Relaxed structures from a DFT study of the fcc Cu(111) / 12 N atoms per nm² / fcc Cu(111) junction

They can include metastable forms and reference structures, such as a clean host or a free molecule. Learned potentials proposed many of the starting structures, and made any amorphous part.

The stack (119 Cu and 8 N atoms), relaxed in r2SCAN under constraints:
127
Lattice="8.7588 0 0 -4.3794 7.5854 0 0 0 33" pbc="T T F"
Cu 2.92 0 6.5
Cu 7.299 0 6.5
Cu 0.73 1.264 6.5
Cu 5.109 1.264 6.5
Cu -1.46 2.528 6.5
Cu 2.92 2.528 6.5
Cu 0.73 3.793 6.5
Cu 5.109 3.793 6.5
Cu -1.46 5.057 6.5
Cu 2.92 5.057 6.5
Cu -3.65 6.321 6.5
Cu 0.73 6.321 6.5
Cu 1.46 0 8.564
Cu 5.839 0 8.564
Cu -0.73 1.264 8.564
Cu 3.65 1.264 8.564
Cu 1.46 2.528 8.564
Cu 5.839 2.528 8.564
Cu -0.73 3.793 8.564
Cu 3.65 3.793 8.564
Cu -2.92 5.057 8.564
Cu 1.46 5.057 8.564
Cu -0.73 6.321 8.564
Cu 3.65 6.321 8.564
Cu 0.008 0.001 10.641
Cu 2.196 1.253 10.606
Cu 6.588 1.269 10.605
Cu 0.007 2.531 10.618
Cu 4.387 2.529 10.618
Cu -2.17 3.791 10.608
Cu 2.194 3.804 10.608
Cu 4.379 5.064 10.605
Cu -2.179 6.321 10.619
Cu 2.197 6.32 10.619
Cu 0.001 7.577 10.608
Cu 0.008 5.058 10.65
Cu 5.088 1.315 12.644
Cu 2.985 2.531 12.643
Cu 5.09 3.742 12.642
Cu 2.932 0.008 12.69
Cu 0.705 1.217 12.697
Cu -1.457 2.529 12.689
Cu 0.702 3.851 12.716
Cu -1.386 5.061 12.717
Cu 2.933 5.052 12.689
Cu 0.707 6.261 12.719
Cu -3.666 6.378 12.696
Cu 2.985 7.581 12.695
N 5.821 0.044 13.884
N 1.515 2.533 13.884
N 5.819 5.015 13.883
Cu 0.006 0.002 14.929
Cu 2.201 1.266 15.048
Cu 6.573 1.271 15.049
Cu 0.017 2.536 15.035
Cu -2.18 3.8 15.046
Cu 2.186 3.798 15.05
Cu 4.381 5.055 15.048
Cu -2.186 6.31 15.034
Cu 2.185 6.331 15.04
Cu 0.008 7.579 15.045
Cu 0.005 5.059 15.167
N 2.945 0.005 16.202
N -1.467 2.547 16.203
N 2.921 5.04 16.207
Cu -0.71 1.276 17.346
Cu -2.912 7.573 17.347
Cu 3.644 1.238 17.416
Cu 5.876 2.533 17.42
Cu 3.638 3.818 17.422
Cu 3.642 6.33 17.354
Cu 1.456 2.571 17.497
Cu -0.686 3.842 17.523
Cu -2.877 5.047 17.498
Cu 1.403 5.068 17.52
Cu -0.703 6.266 17.521
Cu 1.436 7.558 17.497
N 0.008 0.006 18.5
N 4.386 2.527 18.515
Cu 0.728 3.815 19.642
Cu -1.432 5.057 19.641
Cu 0.723 6.307 19.641
Cu 5.139 1.2 19.72
Cu 0.76 1.334 19.7
Cu 2.857 2.542 19.721
Cu -1.439 2.551 19.68
Cu 5.158 3.851 19.717
Cu 2.901 5.064 19.68
Cu -3.6 6.267 19.697
Cu -1.447 7.564 19.68
Cu 2.856 7.578 19.699
Cu 0.004 0.003 21.772
Cu 2.191 1.266 21.76
Cu 6.575 1.266 21.76
Cu 0.003 2.546 21.751
Cu 4.383 2.532 21.783
Cu -2.172 3.8 21.755
Cu 2.183 3.806 21.756
Cu 0.003 5.061 21.752
Cu 4.387 5.063 21.759
Cu -2.175 6.318 21.75
Cu 2.182 6.318 21.751
Cu 0 7.574 21.756
Cu 1.459 0.004 23.814
Cu 5.839 0.004 23.814
Cu -0.731 1.268 23.814
Cu 3.649 1.268 23.814
Cu 1.459 2.533 23.814
Cu 5.839 2.533 23.814
Cu -0.731 3.797 23.814
Cu 3.649 3.797 23.814
Cu -2.92 5.061 23.814
Cu 1.459 5.061 23.814
Cu -0.731 6.325 23.814
Cu 3.649 6.325 23.814
Cu 2.919 0.004 25.879
Cu 7.298 0.004 25.879
Cu 0.729 1.268 25.879
Cu 5.109 1.268 25.879
Cu -1.46 2.533 25.879
Cu 2.919 2.533 25.879
Cu 0.729 3.797 25.879
Cu 5.109 3.797 25.879
Cu -1.46 5.061 25.879
Cu 2.919 5.061 25.879
Cu -3.65 6.325 25.879
Cu 0.729 6.325 25.879

The stack (116 Cu and 8 N atoms), relaxed in r2SCAN under constraints:
124
Lattice="8.7588 0 0 -4.3794 7.5854 0 0 0 33" pbc="T T F"
Cu 2.92 0 6.5
Cu 7.299 0 6.5
Cu 0.73 1.264 6.5
Cu 5.109 1.264 6.5
Cu -1.46 2.528 6.5
Cu 2.92 2.528 6.5
Cu 0.73 3.793 6.5
Cu 5.109 3.793 6.5
Cu -1.46 5.057 6.5
Cu 2.92 5.057 6.5
Cu -3.65 6.321 6.5
Cu 0.73 6.321 6.5
Cu 1.46 0 8.564
Cu 5.839 0 8.564
Cu -0.73 1.264 8.564
Cu 3.65 1.264 8.564
Cu 1.46 2.528 8.564
Cu 5.839 2.528 8.564
Cu -0.73 3.793 8.564
Cu 3.65 3.793 8.564
Cu -2.92 5.057 8.564
Cu 1.46 5.057 8.564
Cu -0.73 6.321 8.564
Cu 3.65 6.321 8.564
Cu 4.381 0.008 10.608
Cu 2.205 1.264 10.609
Cu 6.592 1.262 10.605
Cu 0.005 2.516 10.612
Cu 4.391 2.54 10.624
Cu -2.178 3.797 10.622
Cu 2.185 3.806 10.604
Cu -0.006 5.057 10.64
Cu 4.386 5.063 10.623
Cu -2.184 6.321 10.633
Cu 2.186 6.315 10.613
Cu -4.368 7.574 10.638
Cu 5.094 1.341 12.646
Cu 3.004 2.547 12.648
Cu 0.709 1.188 12.682
Cu -1.467 2.54 12.672
Cu 0.681 3.848 12.681
Cu 5.133 3.82 12.704
Cu 2.946 5.049 12.672
Cu -1.477 5.063 12.745
Cu -3.623 6.303 12.746
Cu 0.689 6.257 12.685
Cu -1.453 7.582 12.686
Cu 3.001 7.564 12.681
N 5.828 0.029 13.868
N 1.495 2.524 13.867
Cu -2.212 3.843 14.773
Cu 4.445 5.059 14.774
Cu -0.017 5.057 14.935
Cu -2.208 6.28 14.851
Cu -4.36 7.563 14.936
Cu 2.189 1.227 14.976
Cu 6.557 1.316 14.962
Cu -0.018 2.548 14.98
Cu 2.25 3.805 14.954
Cu 2.224 6.311 14.979
Cu -0.026 7.56 14.969
N 7.222 2.596 16.138
N 3.023 5.018 16.136
N 2.942 0.025 16.185
Cu 1.463 0.004 17.317
Cu -0.74 1.287 17.264
Cu -0.721 3.819 17.287
Cu 1.497 5.055 17.268
Cu -0.715 6.319 17.315
Cu 3.683 6.333 17.283
Cu 3.652 1.251 17.405
Cu 5.872 2.556 17.418
Cu 3.667 3.824 17.409
N -0.014 0.032 18.436
N 0.046 5.056 18.438
N 4.387 2.533 18.505
Cu 2.928 0.005 19.652
Cu 7.272 0.014 19.714
Cu 5.148 1.233 19.742
Cu 0.764 1.308 19.702
Cu -1.442 2.543 19.652
Cu 2.885 2.541 19.746
Cu 0.767 3.769 19.711
Cu 5.149 3.85 19.733
Cu -1.479 5.069 19.694
Cu 2.932 5.075 19.65
Cu -3.619 6.304 19.69
Cu 0.761 6.367 19.703
Cu -2.179 6.333 21.747
Cu 0.012 0.012 21.8
Cu 4.387 0.008 21.763
Cu 2.2 1.269 21.763
Cu 6.588 1.282 21.765
Cu 0.014 2.541 21.754
Cu 4.392 2.544 21.816
Cu -2.17 3.805 21.759
Cu 2.201 3.814 21.765
Cu 0.01 5.071 21.8
Cu 4.387 5.077 21.759
Cu 2.2 6.335 21.754
Cu 1.465 0.015 23.824
Cu 5.844 0.015 23.824
Cu -0.725 1.279 23.824
Cu 3.655 1.279 23.824
Cu 1.465 2.543 23.824
Cu 5.844 2.543 23.824
Cu -0.725 3.807 23.824
Cu 3.655 3.807 23.824
Cu -2.914 5.072 23.824
Cu 1.465 5.072 23.824
Cu -0.725 6.336 23.824
Cu 3.655 6.336 23.824
Cu 2.925 0.015 25.889
Cu 7.304 0.015 25.889
Cu 0.735 1.279 25.889
Cu 5.115 1.279 25.889
Cu -1.455 2.543 25.889
Cu 2.925 2.543 25.889
Cu 0.735 3.807 25.889
Cu 5.115 3.807 25.889
Cu -1.455 5.072 25.889
Cu 2.925 5.072 25.889
Cu -3.644 6.336 25.889
Cu 0.735 6.336 25.889

The stack (117 Cu and 8 N atoms), relaxed in r2SCAN under constraints:
125
Lattice="8.7588 0 0 -4.3794 7.5854 0 0 0 33" pbc="T T F"
Cu 2.92 0 6.5
Cu 7.299 0 6.5
Cu 0.73 1.264 6.5
Cu 5.109 1.264 6.5
Cu -1.46 2.528 6.5
Cu 2.92 2.528 6.5
Cu 0.73 3.793 6.5
Cu 5.109 3.793 6.5
Cu -1.46 5.057 6.5
Cu 2.92 5.057 6.5
Cu -3.65 6.321 6.5
Cu 0.73 6.321 6.5
Cu 1.46 0 8.564
Cu 5.839 0 8.564
Cu -0.73 1.264 8.564
Cu 3.65 1.264 8.564
Cu 1.46 2.528 8.564
Cu 5.839 2.528 8.564
Cu -0.73 3.793 8.564
Cu 3.65 3.793 8.564
Cu -2.92 5.057 8.564
Cu 1.46 5.057 8.564
Cu -0.73 6.321 8.564
Cu 3.65 6.321 8.564
Cu 0.016 0.002 10.628
Cu 2.204 1.257 10.608
Cu 6.583 1.276 10.596
Cu 0.005 2.535 10.617
Cu 4.384 2.537 10.629
Cu -2.175 3.793 10.618
Cu 2.191 3.801 10.62
Cu 4.378 5.059 10.607
Cu -2.171 6.32 10.619
Cu 2.194 6.312 10.607
Cu 0.002 7.578 10.606
Cu 0.002 5.048 10.655
Cu 5.082 1.316 12.638
Cu 2.989 7.58 12.637
Cu 2.923 0.009 12.695
Cu 0.711 1.225 12.673
Cu -1.452 2.526 12.69
Cu 2.981 2.539 12.667
Cu 5.097 3.748 12.673
Cu 0.707 3.844 12.743
Cu -1.395 5.056 12.74
Cu 2.94 5.056 12.697
Cu 0.7 6.255 12.693
Cu -3.661 6.374 12.667
N 5.86 0.023 13.849
N 1.501 2.489 13.915
N 5.793 5.069 13.913
Cu 6.589 1.291 14.939
Cu 2.19 6.308 14.971
Cu -0.006 7.574 14.963
Cu 2.216 1.265 15.092
Cu 0.02 2.54 15.057
Cu -2.185 3.812 15.058
Cu 2.191 3.791 15.072
Cu 0.009 5.063 15.148
Cu 4.374 5.076 15.088
Cu -2.185 6.317 15.07
N 7.272 2.477 16.171
N 2.894 5.106 16.22
N -1.395 7.579 16.218
Cu 3.686 1.228 17.411
Cu -0.703 1.326 17.399
Cu 5.892 2.578 17.408
Cu 3.637 3.816 17.399
Cu 3.611 6.327 17.418
Cu -2.882 7.582 17.399
Cu 1.467 2.563 17.458
Cu -0.681 3.865 17.452
Cu -2.887 5.076 17.458
Cu 1.404 5.075 17.522
Cu -0.676 6.277 17.523
N 8.739 0.023 18.497
N 4.417 2.513 18.497
Cu 0.731 3.83 19.611
Cu -1.419 5.071 19.611
Cu 0.736 6.318 19.645
Cu 7.248 0.009 19.729
Cu 5.15 1.219 19.73
Cu 0.78 1.347 19.692
Cu -1.434 2.566 19.657
Cu 2.87 2.563 19.695
Cu 5.162 3.875 19.688
Cu 2.904 5.083 19.667
Cu -3.585 6.29 19.693
Cu -1.42 7.579 19.666
Cu 4.393 0.004 21.745
Cu 2.208 1.282 21.746
Cu 0.013 2.564 21.733
Cu -2.162 3.819 21.732
Cu 2.191 3.82 21.739
Cu 0.008 5.069 21.744
Cu 4.394 5.079 21.746
Cu -2.163 6.334 21.739
Cu 2.19 6.332 21.745
Cu 0.022 0.022 21.771
Cu 6.585 1.288 21.755
Cu 4.391 2.558 21.771
Cu 1.468 0.021 23.802
Cu 5.848 0.021 23.802
Cu -0.722 1.285 23.802
Cu 3.658 1.285 23.802
Cu 1.468 2.549 23.802
Cu 5.848 2.549 23.802
Cu -0.722 3.813 23.802
Cu 3.658 3.813 23.802
Cu -2.911 5.077 23.802
Cu 1.468 5.077 23.802
Cu -0.722 6.342 23.802
Cu 3.658 6.342 23.802
Cu 2.928 0.021 25.867
Cu 7.307 0.021 25.867
Cu 0.738 1.285 25.867
Cu 5.118 1.285 25.867
Cu -1.452 2.549 25.867
Cu 2.928 2.549 25.867
Cu 0.738 3.813 25.867
Cu 5.118 3.813 25.867
Cu -1.452 5.077 25.867
Cu 2.928 5.077 25.867
Cu -3.641 6.342 25.867
Cu 0.738 6.342 25.867

The stack (115 Cu and 8 N atoms), relaxed in r2SCAN under constraints:
123
Lattice="8.7588 0 0 -4.3794 7.5854 0 0 0 33" pbc="T T F"
Cu 2.92 0 6.5
Cu 7.299 0 6.5
Cu 0.73 1.264 6.5
Cu 5.109 1.264 6.5
Cu -1.46 2.528 6.5
Cu 2.92 2.528 6.5
Cu 0.73 3.793 6.5
Cu 5.109 3.793 6.5
Cu -1.46 5.057 6.5
Cu 2.92 5.057 6.5
Cu -3.65 6.321 6.5
Cu 0.73 6.321 6.5
Cu 1.46 0 8.564
Cu 5.839 0 8.564
Cu -0.73 1.264 8.564
Cu 3.65 1.264 8.564
Cu 1.46 2.528 8.564
Cu 5.839 2.528 8.564
Cu -0.73 3.793 8.564
Cu 3.65 3.793 8.564
Cu -2.92 5.057 8.564
Cu 1.46 5.057 8.564
Cu -0.73 6.321 8.564
Cu 3.65 6.321 8.564
Cu 0.009 0.007 10.634
Cu 2.201 1.257 10.616
Cu 6.58 1.274 10.605
Cu 0.003 2.53 10.619
Cu 4.38 2.53 10.634
Cu -2.178 3.787 10.608
Cu 2.198 3.798 10.619
Cu 0.012 5.049 10.648
Cu 4.377 5.058 10.605
Cu -2.175 6.326 10.609
Cu 2.201 6.315 10.608
Cu 0 7.582 10.609
Cu 7.359 0.005 12.658
Cu 0.715 1.22 12.688
Cu 5.088 1.318 12.657
Cu -1.445 2.532 12.705
Cu 2.976 2.527 12.685
Cu 5.087 3.748 12.661
Cu 0.72 3.826 12.714
Cu -1.4 5.055 12.673
Cu 2.924 5.055 12.704
Cu 0.714 6.273 12.676
Cu -3.672 6.374 12.655
Cu -1.448 7.583 12.708
N 5.851 0.033 13.889
N 1.494 2.482 13.942
N 5.815 5.07 13.888
Cu 6.591 1.303 15.017
Cu -2.165 3.794 14.968
Cu 4.344 5.064 15.014
Cu -2.168 6.325 14.999
Cu 2.183 6.305 14.971
Cu -0.006 7.574 14.996
Cu 2.211 1.235 15.147
Cu 0.025 2.541 15.079
Cu 2.178 3.78 15.083
N -1.462 2.594 16.205
N 2.876 5.097 16.206
N -1.379 7.457 16.256
Cu 3.688 1.213 17.395
Cu -0.719 1.311 17.377
Cu 1.462 2.538 17.446
Cu 5.889 2.621 17.403
Cu 3.613 3.815 17.383
Cu 3.558 6.331 17.402
Cu -2.881 7.534 17.401
Cu -0.689 3.841 17.57
Cu 1.407 5.053 17.568
Cu -0.688 6.264 17.639
N 4.414 2.541 18.474
N 4.361 7.569 18.474
Cu 0.721 3.823 19.634
Cu 7.24 0.012 19.723
Cu 5.123 1.219 19.723
Cu 0.753 1.335 19.684
Cu 2.858 2.548 19.685
Cu -1.462 2.554 19.675
Cu 5.142 3.858 19.717
Cu -1.434 5.061 19.672
Cu 2.911 5.077 19.676
Cu -3.605 6.291 19.719
Cu 0.728 6.308 19.671
Cu -1.446 7.575 19.688
Cu -0.004 2.554 21.741
Cu -2.181 3.809 21.747
Cu 2.177 3.813 21.742
Cu 2.178 6.325 21.749
Cu 0.001 0.021 21.784
Cu 4.377 0.001 21.754
Cu 2.187 1.278 21.753
Cu 6.565 1.277 21.76
Cu 4.368 2.544 21.783
Cu 0.002 5.062 21.777
Cu 4.382 5.072 21.759
Cu -2.181 6.328 21.753
Cu 1.452 0.014 23.814
Cu 5.832 0.014 23.814
Cu -0.737 1.278 23.814
Cu 3.642 1.278 23.814
Cu 1.452 2.542 23.814
Cu 5.832 2.542 23.814
Cu -0.737 3.806 23.814
Cu 3.642 3.806 23.814
Cu -2.927 5.07 23.814
Cu 1.452 5.07 23.814
Cu -0.737 6.335 23.814
Cu 3.642 6.335 23.814
Cu 2.912 0.014 25.878
Cu 7.292 0.014 25.878
Cu 0.722 1.278 25.878
Cu 5.102 1.278 25.878
Cu -1.467 2.542 25.878
Cu 2.912 2.542 25.878
Cu 0.723 3.806 25.878
Cu 5.102 3.806 25.878
Cu -1.467 5.07 25.878
Cu 2.912 5.07 25.878
Cu -3.657 6.335 25.878
Cu 0.723 6.335 25.878

The stack (116 Cu and 8 N atoms), relaxed in r2SCAN under constraints:
124
Lattice="8.7588 0 0 -4.3794 7.5854 0 0 0 33" pbc="T T F"
Cu 2.92 0 6.5
Cu 7.299 0 6.5
Cu 0.73 1.264 6.5
Cu 5.109 1.264 6.5
Cu -1.46 2.528 6.5
Cu 2.92 2.528 6.5
Cu 0.73 3.793 6.5
Cu 5.109 3.793 6.5
Cu -1.46 5.057 6.5
Cu 2.92 5.057 6.5
Cu -3.65 6.321 6.5
Cu 0.73 6.321 6.5
Cu 1.46 0 8.564
Cu 5.839 0 8.564
Cu -0.73 1.264 8.564
Cu 3.65 1.264 8.564
Cu 1.46 2.528 8.564
Cu 5.839 2.528 8.564
Cu -0.73 3.793 8.564
Cu 3.65 3.793 8.564
Cu -2.92 5.057 8.564
Cu 1.46 5.057 8.564
Cu -0.73 6.321 8.564
Cu 3.65 6.321 8.564
Cu 4.378 0.011 10.607
Cu 2.203 1.267 10.61
Cu 6.583 1.265 10.611
Cu -0.004 2.517 10.611
Cu 4.381 2.539 10.631
Cu -2.187 3.796 10.633
Cu 2.181 3.802 10.608
Cu -0.012 5.058 10.634
Cu 4.384 5.061 10.627
Cu -2.187 6.319 10.631
Cu 2.183 6.312 10.606
Cu -4.369 7.575 10.629
Cu 0.703 1.193 12.673
Cu 5.085 1.336 12.666
Cu 2.976 2.545 12.677
Cu 7.288 2.543 12.687
Cu 5.121 3.814 12.721
Cu 0.671 3.856 12.671
Cu 2.934 5.054 12.668
Cu -3.629 6.309 12.74
Cu 0.678 6.258 12.675
Cu -1.464 7.579 12.676
Cu 3.005 7.568 12.662
Cu -1.49 5.061 12.754
N 1.408 2.535 13.884
N 1.489 7.579 13.857
Cu 4.386 2.568 14.85
Cu 6.528 3.848 14.842
Cu 4.442 5.078 14.779
Cu -2.212 6.302 14.844
Cu -0.04 5.05 14.934
Cu -4.367 7.58 14.935
Cu -0.024 7.565 14.922
Cu 2.195 1.253 14.969
Cu 6.521 1.293 15.015
Cu -0.069 2.547 15.032
Cu 2.217 3.812 14.962
Cu 2.229 6.294 14.984
N 2.967 0.035 16.172
N 7.163 2.583 16.159
N 3.013 5.026 16.158
Cu 3.878 1.295 17.239
Cu 3.933 3.791 17.217
Cu 1.489 0.111 17.286
Cu 7.863 1.315 17.317
Cu -0.911 3.813 17.327
Cu 1.518 4.947 17.285
Cu -0.684 6.324 17.278
Cu 3.703 6.343 17.273
N 0.004 0.077 18.382
N 4.589 2.541 18.382
N 0.029 5.02 18.383
Cu 2.992 2.548 19.55
Cu 3.003 0.032 19.552
Cu 5.224 1.236 19.599
Cu 0.837 1.325 19.633
Cu -1.38 2.548 19.624
Cu 0.838 3.766 19.638
Cu 5.224 3.856 19.595
Cu 3.006 5.061 19.553
Cu -3.558 6.324 19.6
Cu 0.822 6.356 19.606
Cu 7.321 0.002 19.668
Cu -1.434 5.093 19.662
Cu 0.075 0.021 21.72
Cu 4.457 0.016 21.661
Cu 2.275 1.289 21.658
Cu 6.639 1.283 21.686
Cu 0.079 2.547 21.687
Cu 4.457 2.548 21.703
Cu -2.12 3.813 21.685
Cu 2.276 3.806 21.659
Cu 0.075 5.073 21.72
Cu 4.457 5.079 21.66
Cu 2.261 6.325 21.672
Cu -2.118 6.356 21.669
Cu 1.526 0.019 23.736
Cu 5.906 0.019 23.736
Cu -0.663 1.284 23.736
Cu 3.716 1.284 23.736
Cu 1.526 2.548 23.736
Cu 5.906 2.548 23.736
Cu -0.663 3.812 23.736
Cu 3.716 3.812 23.736
Cu -2.853 5.076 23.736
Cu 1.526 5.076 23.736
Cu -0.663 6.341 23.736
Cu 3.716 6.341 23.736
Cu 2.986 0.019 25.8
Cu 7.366 0.019 25.8
Cu 0.796 1.284 25.8
Cu 5.176 1.284 25.8
Cu -1.393 2.548 25.8
Cu 2.986 2.548 25.8
Cu 0.796 3.812 25.8
Cu 5.176 3.812 25.8
Cu -1.393 5.076 25.8
Cu 2.986 5.076 25.8
Cu -3.583 6.341 25.8
Cu 0.796 6.341 25.8

The stack (120 Cu and 8 N atoms), relaxed in r2SCAN under constraints:
128
Lattice="8.7588 0 0 -4.3794 7.5854 0 0 0 33" pbc="T T F"
Cu 2.92 0 6.5
Cu 7.299 0 6.5
Cu 0.73 1.264 6.5
Cu 5.109 1.264 6.5
Cu -1.46 2.528 6.5
Cu 2.92 2.528 6.5
Cu 0.73 3.793 6.5
Cu 5.109 3.793 6.5
Cu -1.46 5.057 6.5
Cu 2.92 5.057 6.5
Cu -3.65 6.321 6.5
Cu 0.73 6.321 6.5
Cu 1.46 0 8.564
Cu 5.839 0 8.564
Cu -0.73 1.264 8.564
Cu 3.65 1.264 8.564
Cu 1.46 2.528 8.564
Cu 5.839 2.528 8.564
Cu -0.73 3.793 8.564
Cu 3.65 3.793 8.564
Cu -2.92 5.057 8.564
Cu 1.46 5.057 8.564
Cu -0.73 6.321 8.564
Cu 3.65 6.321 8.564
Cu 0.009 0.002 10.631
Cu 2.203 1.26 10.608
Cu 6.582 1.271 10.608
Cu 0.006 2.532 10.612
Cu 4.389 2.529 10.631
Cu -2.175 3.791 10.612
Cu 2.199 3.798 10.611
Cu 0.01 5.058 10.643
Cu 4.383 5.058 10.607
Cu -2.175 6.324 10.612
Cu 2.2 6.317 10.612
Cu 0.006 7.584 10.612
Cu 2.932 0.002 12.68
Cu 7.371 0.001 12.681
Cu 0.711 1.212 12.684
Cu 5.09 1.321 12.683
Cu -1.448 2.53 12.68
Cu 2.992 2.531 12.681
Cu 5.09 3.74 12.682
Cu 0.706 3.855 12.707
Cu -1.381 5.059 12.707
Cu 2.931 5.059 12.679
Cu 0.706 6.262 12.708
Cu -3.669 6.378 12.681
N 5.852 0.005 13.882
N 1.472 2.528 13.882
N -2.917 5.06 13.881
Cu 0.011 0.003 14.919
Cu 4.39 2.531 14.919
Cu 0.016 2.537 15.042
Cu -2.178 3.803 15.04
Cu 2.192 3.795 15.044
Cu -2.178 6.318 15.039
Cu 2.192 6.325 15.044
Cu 0.016 7.583 15.042
Cu 2.202 1.265 15.054
Cu 6.581 1.27 15.053
Cu 4.387 5.06 15.057
Cu 0.01 5.06 15.179
N -1.436 2.557 16.214
N 2.902 5.06 16.219
N -1.436 7.563 16.214
Cu 1.474 0 17.364
Cu -0.717 1.274 17.362
Cu 3.663 1.261 17.361
Cu 5.853 2.535 17.364
Cu 3.654 3.797 17.368
Cu 3.655 6.324 17.367
Cu 1.447 2.572 17.525
Cu -0.691 3.847 17.542
Cu -2.867 5.06 17.526
Cu 1.41 5.06 17.543
Cu -0.691 6.274 17.543
Cu 1.447 7.549 17.526
N 0.012 0.007 18.513
N 4.391 2.528 18.513
Cu 5.14 1.201 19.716
Cu 0.76 1.335 19.716
Cu 2.862 2.544 19.715
Cu -1.443 2.55 19.685
Cu 0.727 3.816 19.659
Cu 5.161 3.85 19.713
Cu -1.429 5.061 19.659
Cu 2.908 5.061 19.686
Cu -3.598 6.271 19.714
Cu 0.728 6.306 19.66
Cu -1.443 7.571 19.686
Cu 2.862 7.577 19.715
Cu 0.005 0.004 21.785
Cu 2.194 1.27 21.766
Cu 6.574 1.267 21.766
Cu 0.002 2.546 21.762
Cu 4.385 2.533 21.785
Cu -2.172 3.801 21.761
Cu 2.185 3.806 21.762
Cu 0.004 5.061 21.766
Cu 4.39 5.061 21.766
Cu -2.172 6.322 21.761
Cu 2.185 6.317 21.762
Cu 0.002 7.576 21.762
Cu 1.459 0.005 23.823
Cu 5.839 0.005 23.823
Cu -0.731 1.269 23.823
Cu 3.649 1.269 23.823
Cu 1.459 2.533 23.823
Cu 5.839 2.533 23.823
Cu -0.731 3.797 23.823
Cu 3.649 3.797 23.823
Cu -2.92 5.062 23.823
Cu 1.459 5.062 23.823
Cu -0.731 6.326 23.823
Cu 3.649 6.326 23.823
Cu 2.919 0.005 25.887
Cu 7.298 0.005 25.887
Cu 0.729 1.269 25.887
Cu 5.109 1.269 25.887
Cu -1.46 2.533 25.887
Cu 2.919 2.533 25.887
Cu 0.729 3.797 25.887
Cu 5.109 3.797 25.887
Cu -1.46 5.062 25.887
Cu 2.919 5.062 25.887
Cu -3.65 6.326 25.887
Cu 0.729 6.326 25.887

One of the parted halves (58 Cu and 4 N atoms), relaxed in r2SCAN with the first 24 atoms held:
62
Lattice="8.7588 0 0 -4.3794 7.5854 0 0 0 33" pbc="T T F"
Cu 2.92 0 6.5
Cu 7.299 0 6.5
Cu 0.73 1.264 6.5
Cu 5.109 1.264 6.5
Cu -1.46 2.528 6.5
Cu 2.92 2.528 6.5
Cu 0.73 3.793 6.5
Cu 5.109 3.793 6.5
Cu -1.46 5.057 6.5
Cu 2.92 5.057 6.5
Cu -3.65 6.321 6.5
Cu 0.73 6.321 6.5
Cu 1.46 0 8.564
Cu 5.839 0 8.564
Cu -0.73 1.264 8.564
Cu 3.65 1.264 8.564
Cu 1.46 2.528 8.564
Cu 5.839 2.528 8.564
Cu -0.73 3.793 8.564
Cu 3.65 3.793 8.564
Cu -2.92 5.057 8.564
Cu 1.46 5.057 8.564
Cu -0.73 6.321 8.564
Cu 3.65 6.321 8.564
Cu 6.58 1.243 10.617
Cu 0.02 2.509 10.61
Cu 4.401 2.537 10.591
Cu -2.177 3.79 10.609
Cu 2.228 3.801 10.563
Cu 0.012 5.079 10.588
Cu 4.394 5.074 10.634
Cu -2.185 6.336 10.632
Cu -0.014 7.584 10.641
Cu 8.748 0.014 10.676
Cu 2.173 1.245 10.652
Cu 2.199 6.319 10.691
Cu 0.807 3.822 12.509
Cu 5.112 1.308 12.62
Cu -1.457 2.536 12.632
Cu 2.954 2.498 12.572
Cu -1.445 5.042 12.633
Cu 5.17 3.811 12.665
Cu 2.977 5.02 12.728
Cu -3.636 6.334 12.673
Cu 0.676 6.351 12.725
Cu 2.926 0.012 12.796
Cu 0.7 1.27 12.83
Cu 2.868 7.566 12.798
Cu -0.35 3.757 14.532
N 2.947 4.15 14.623
Cu 4.227 2.667 14.739
Cu 1.525 5.401 14.747
Cu 5.29 0.192 14.779
N 0.565 1.385 14.795
Cu 1.767 2.743 14.753
Cu -0.857 6.073 14.824
Cu 7.505 1.516 14.924
Cu 4.457 5.206 14.872
Cu -3.03 7.335 14.93
N 5.78 1.886 15.398
Cu 6.271 3.744 15.451
N -2.564 5.631 15.454

One of the parted halves (58 Cu and 4 N atoms), relaxed in r2SCAN with the first 24 atoms held:
62
Lattice="8.7588 0 0 -4.3794 7.5854 0 0 0 33" pbc="T T F"
Cu 1.446 0.003 23.816
Cu 5.825 0.003 23.816
Cu 3.636 1.268 23.816
Cu 8.015 1.268 23.816
Cu 1.446 2.532 23.816
Cu 5.825 2.532 23.816
Cu -0.744 3.796 23.816
Cu 3.636 3.796 23.816
Cu 1.446 5.06 23.816
Cu 5.825 5.06 23.816
Cu -0.744 6.324 23.816
Cu 3.636 6.324 23.816
Cu 2.906 0.003 25.881
Cu 7.285 0.003 25.881
Cu 0.716 1.268 25.881
Cu 5.096 1.268 25.881
Cu 2.906 2.532 25.881
Cu 7.285 2.532 25.881
Cu 0.716 3.796 25.881
Cu 5.096 3.796 25.881
Cu -1.474 5.06 25.881
Cu 2.906 5.06 25.881
Cu 0.716 6.324 25.881
Cu 5.096 6.324 25.881
Cu 4.495 0.307 16.927
N 1.782 7.008 16.939
N 3.126 1.657 16.975
Cu 1.947 0.348 17.453
Cu 6.666 1.141 17.527
Cu 3.491 6.558 17.459
Cu 4.577 2.614 17.636
Cu 1.903 2.924 17.603
Cu -0.465 3.585 17.631
Cu 5.877 4.707 17.637
Cu 1.313 5.304 17.557
N -3.458 6.426 17.587
N 6.497 2.978 17.769
Cu -0.941 6.033 17.845
Cu 0.749 1.337 19.585
Cu 2.935 5.063 19.587
Cu -3.625 6.363 19.553
Cu 2.933 0.014 19.748
Cu 7.313 0.002 19.714
Cu 5.102 1.222 19.717
Cu 7.25 2.519 19.657
Cu 0.789 3.843 19.656
Cu 0.719 6.335 19.747
Cu 2.963 2.524 19.76
Cu 5.075 3.796 19.808
Cu -1.464 5 19.87
Cu 0.019 0.016 21.708
Cu 6.577 1.257 21.748
Cu -0.007 2.535 21.691
Cu 2.196 3.818 21.741
Cu 4.372 5.093 21.731
Cu 4.371 0.001 21.773
Cu 2.167 1.278 21.763
Cu 4.376 2.517 21.79
Cu 6.559 3.77 21.816
Cu 0.014 5.049 21.793
Cu -2.218 6.328 21.771
Cu 2.201 6.322 21.75
